Relaxed surfaces of Ge8Cu7Sb5S24 (P1)

Miller indices refer to the conventional cell with roughly a = 10.2 Å, b = 10.3 Å, c = 9.9 Å, alpha = 90.2°, beta = 89.7°, gamma = 90.4°. A slab's termination, or an adsorbate's site, needn't be the most stable one. Unless it was free, the lattice is the bulk crystal's, which may come from another functional.

A (011) slab (14 Cu, 16 Ge, 48 S and 10 Sb atoms), relaxed in r2SCAN+rVV10 with the first 30 atoms held:
88
Lattice="10.3309 0 0 0.0097 14.0149 0 0 0 28.3571" pbc="T T F"
S 3.85 4.789 12.198
Cu 10.309 6.3 12.244
Ge 5.268 13.407 12.183
Cu 5.145 2.887 12.255
S 8.934 8.141 12.297
Ge 0.016 9.904 12.29
S 9.043 11.728 12.347
S 3.8 1.036 12.368
S 9.113 4.376 12.395
S 4.076 11.488 12.354
Sb 2.229 12.451 13.725
S 1.473 6.744 13.899
Ge 2.171 4.55 14.028
S 1.414 10.064 14.031
S 6.617 13.538 13.97
S 6.49 2.97 14.123
Sb 7.559 5.295 14.171
Sb 7.463 11.111 14.235
S 3.97 5.209 15.577
S 8.864 8.557 15.557
Cu 0.053 6.804 15.744
S 3.821 11.854 15.666
S 9.107 12.233 15.75
S 3.714 1.505 15.812
Ge 5.028 3.296 15.791
S 9.19 4.786 15.823
Cu 5.167 13.729 15.755
Cu 0.048 10.233 15.859
Sb 8.102 1.789 16.903
Ge 2.754 8.455 17.08
S 6.57 9.378 7.206
Sb 7.111 11.748 7.714
S 4.132 11.538 8.536
S 3.799 4.171 8.622
S 9.15 4.734 8.738
S 9.2 11.095 8.734
S 9.05 0.861 8.82
S 3.679 7.854 8.799
Ge 5.035 9.602 8.809
Cu 10.039 2.77 9.241
Cu 4.864 6.004 9.264
Cu 10.068 13.012 9.435
Sb 8.114 8.077 9.908
Ge 2.805 0.897 10.098
S 1.219 6.234 10.301
S 6.453 13.478 10.334
S 6.503 2.732 10.412
Ge 2.596 4.382 10.375
Cu 2.8 11.502 10.36
Cu 7.668 11.544 10.397
Ge 7.881 4.464 10.46
S 1.323 9.697 10.476
S 6.543 6.284 10.677
S 6.307 9.61 10.723
S 1.277 2.633 10.819
S 1.392 13.214 10.856
Ge 8.181 1.075 10.99
Sb 2.865 7.798 11.244
S 1.227 13.883 17.24
S 6.337 7.085 17.288
Cu 7.625 5.232 17.444
S 6.554 10.448 17.357
Ge 2.471 12.023 17.438
S 1.302 3.244 17.478
Cu 2.734 5.028 17.488
S 6.534 13.975 17.605
S 6.285 3.313 17.679
S 1.223 6.794 17.748
Ge 7.914 12.174 17.705
Ge 8.192 8.626 17.767
S 1.229 10.222 17.779
Sb 2.884 1.421 18.305
Cu 4.874 10.574 18.753
S 9.043 5.382 19.22
Ge 5.29 7.074 19.237
S 3.762 12.459 19.2
S 8.944 1.744 19.331
Ge 10.326 3.512 19.28
S 3.799 8.725 19.356
S 4.045 5.192 19.481
S 9.035 12.024 19.524
Cu 10.322 13.825 19.463
Sb 1.904 6.292 20.197
S 1.602 0.679 20.762
Ge 1.783 12.482 20.777
Sb 7.304 4.825 20.89
S 1.276 3.981 20.997
S 6.648 7.153 21

A (10-1) slab (14 Cu, 16 Ge, 48 S and 10 Sb atoms), relaxed in r2SCAN+rVV10 with the first 30 atoms held:
88
Lattice="10.3633 0 0 -0.012 13.9927 0 0 0 28.362" pbc="T T F"
Ge 2.405 7.494 11.271
Sb 7.401 0.102 11.523
Cu 5.143 5.709 12.501
Cu 5.226 9.228 12.517
S 1.444 0.41 12.604
Cu 10.359 2.23 12.601
S 6.412 3.71 12.596
S 6.394 11.239 12.569
Ge 0.038 12.645 12.611
S 1.357 4.081 12.717
S 6.631 7.403 12.779
S 1.174 10.73 12.753
Sb 8.046 4.828 14.112
Ge 7.927 10.666 14.186
Sb 3.049 11.409 14.314
S 8.977 12.951 14.25
S 8.913 2.415 14.392
S 3.789 5.856 14.354
S 3.787 9.151 14.368
Sb 2.972 3.468 14.69
S 6.43 11.535 15.924
S 1.356 0.907 15.992
S 6.488 4.192 16.015
S 1.093 4.463 15.995
Ge 5.196 6.018 16.088
S 6.582 7.781 16.092
Cu 5.206 9.629 16.095
Cu 10.341 13.051 16.095
Ge 10.25 2.55 16.186
S 1.298 11.165 16.165
S 8.868 8.819 7.332
S 3.639 1.395 7.365
Sb 8.147 11.132 7.396
S 3.821 12.094 7.428
Sb 3.482 3.703 7.653
Sb 3.249 9.739 8.17
S 6.551 3.883 8.829
Cu 5.17 2.123 8.883
S 1.085 10.806 8.873
S 1.371 7.28 8.994
S 6.539 0.216 9.06
S 1.393 3.545 9.138
Ge 10.204 8.918 9.107
S 6.433 10.564 9.12
Ge 5.179 12.429 9.108
Cu 0.298 5.427 9.589
Sb 2.288 0.408 10.232
S 3.939 5.699 10.58
Ge 7.318 7.354 10.589
S 3.949 9.133 10.613
Ge 7.652 3.759 10.684
S 9.237 12.643 10.671
S 9.008 1.957 10.764
Cu 2.412 10.89 10.823
Cu 7.86 10.718 10.9
Ge 2.681 3.922 10.966
S 8.977 5.517 10.976
S 3.907 12.644 10.97
S 3.96 2.067 11.086
S 9.181 8.893 11.065
Sb 2.272 8.019 17.233
Ge 7.422 0.854 17.337
S 3.809 2.695 17.418
S 3.862 13.264 17.512
S 9.245 6.257 17.603
S 8.975 9.595 17.728
Ge 7.618 11.411 17.85
S 3.885 6.2 17.909
Cu 2.427 4.415 17.987
Cu 7.841 4.372 17.952
S 3.945 9.661 18.024
Ge 2.585 11.504 18.021
S 9.016 13.151 17.956
S 9.106 2.48 18.056
Ge 2.363 1.038 18.247
Sb 7.467 7.736 18.542
Cu 5.459 2.972 18.842
Cu 0.302 9.861 19.126
Cu 5.464 13.156 19.06
S 6.411 1.088 19.445
S 6.287 4.885 19.572
Ge 0.116 6.157 19.553
S 1.452 7.982 19.588
S 6.332 11.203 19.581
S 1.355 11.708 19.746
S 1.165 4.327 19.833
Ge 8.149 4.306 20.714
S 8.873 6.583 21.019

A (11-1) slab (14 Cu, 16 Ge, 48 S and 10 Sb atoms), relaxed in r2SCAN+rVV10 with the first 29 atoms held:
88
Lattice="13.9927 0 0 6.3778 12.4916 0 0 0 26.1554" pbc="T T F"
Cu 1.919 3.241 10.939
Cu 12.393 3.321 10.904
Ge 3.689 0.308 11.017
Cu 8.574 9.565 11.016
Cu 10.82 0.158 11.093
Ge 5.083 9.533 11.148
Ge 14.124 0.284 11.446
S 15.357 9.523 12.924
S 7.215 0.225 13.092
S 10.087 6.223 13.058
S 3.438 6.317 13.105
S 13.841 6.441 13.115
S 12.038 9.364 13.105
S 3.544 0.219 13.231
S 1.771 3.152 13.232
S 12.468 3.161 13.243
S 8.479 9.547 13.305
S 5.093 9.698 13.34
S 10.888 0.092 13.361
Sb 10.21 2.519 13.609
Ge 10.21 8.286 13.831
Cu 11.991 5.303 13.884
Ge 15.603 5.287 13.886
Ge 6.68 7.903 13.916
Cu 17.258 8.466 13.871
Cu 11.772 11.515 13.897
Ge 15.35 11.563 13.876
Sb 4.158 2.66 13.968
Sb 13.897 8.458 14.654
S 12.656 5.164 7.022
S 3.545 2.35 7.197
S 7.346 2.458 7.196
S 9.156 5.506 7.222
S 10.969 2.088 7.34
S 5.615 5.436 7.265
S 7.321 8.749 7.251
S 16.23 5.876 7.541
S 10.992 8.553 7.618
S 15.694 11.635 7.606
S 12.502 11.802 7.747
Sb 10.287 10.892 7.892
Ge 9.066 1.296 8.016
Cu 5.432 1.483 8.041
Ge 3.814 4.273 8.029
Ge 8.996 7.658 8.036
Cu 10.938 4.294 8.226
Sb 18.104 12.098 8.203
Ge 14.307 5.031 8.258
Cu 5.951 7.375 8.338
Sb 7.474 4.471 8.684
S 1.906 1.152 10.031
S 12.554 1.224 10.07
S 17.255 10.425 10.205
S 6.756 10.668 10.24
S 8.88 1.29 10.296
S 3.912 4.346 10.321
S 8.736 7.381 10.257
S 10.411 4.272 10.449
S 14.223 4.607 10.367
S 10.464 10.676 10.419
Sb 13.49 12.004 10.429
S 5.524 1.465 10.476
S 5.283 7.403 10.451
Sb 16.911 6.589 10.617
Ge 10.953 6.508 10.776
S 8.38 4.986 15.756
S 5.007 5.089 15.759
Sb 13.331 3.398 15.852
Sb 9.455 10.725 15.859
S 3.202 1.782 16.122
S 6.67 2.096 16.058
S 10.519 2.135 16.078
S 15.257 5.126 16.085
Cu 4.751 7.275 16.057
S 16.663 8.112 16.118
S 10.257 8.348 16.09
S 6.599 8.517 16.15
Ge 17.525 10.148 16.116
S 15.207 11.257 16.055
Cu 8.567 0.998 16.226
Cu 8.344 7.136 16.187
S 11.735 11.401 16.218
Cu 3.182 4.023 16.29
S 11.924 5.332 16.291
Ge 10.031 4.195 17.052
Ge 6.65 4.221 17.249
Ge 5.103 1.022 17.397
S 9.772 4.014 19.084
